Relaxed crystal structures

MoAlSi (P4/nmm), relaxed in r2SCAN:
{"group": "P4/nmm", "origin": 2, "cell": {"a": 3.203, "c": 8.375}, "sites": [["Mo", "2c", 0.25, 0.25, 0.73], ["Al", "2c", 0.25, 0.25, 0.0907], ["Si", "2c", 0.25, 0.25, 0.4171]]}

Rh2AlSi (Fm-3m), relaxed in PBE:
{"group": "Fm-3m", "cell": {"a": 5.971}, "sites": [["Rh", "8c", 0.25, 0.25, 0.25], ["Al", "4a", 0, 0, 0], ["Si", "4b", 0.5, 0.5, 0.5]]}

CoAlSi (F-43m), relaxed in PBE:
{"group": "F-43m", "cell": {"a": 5.498}, "sites": [["Co", "4a", 0, 0, 0], ["Al", "4c", 0.25, 0.25, 0.25], ["Si", "4d", 0.75, 0.75, 0.75]]}

PdAlSi (F-43m), relaxed in PBE:
{"group": "F-43m", "cell": {"a": 5.831}, "sites": [["Pd", "4a", 0, 0, 0], ["Al", "4c", 0.25, 0.25, 0.25], ["Si", "4d", 0.75, 0.75, 0.75]]}
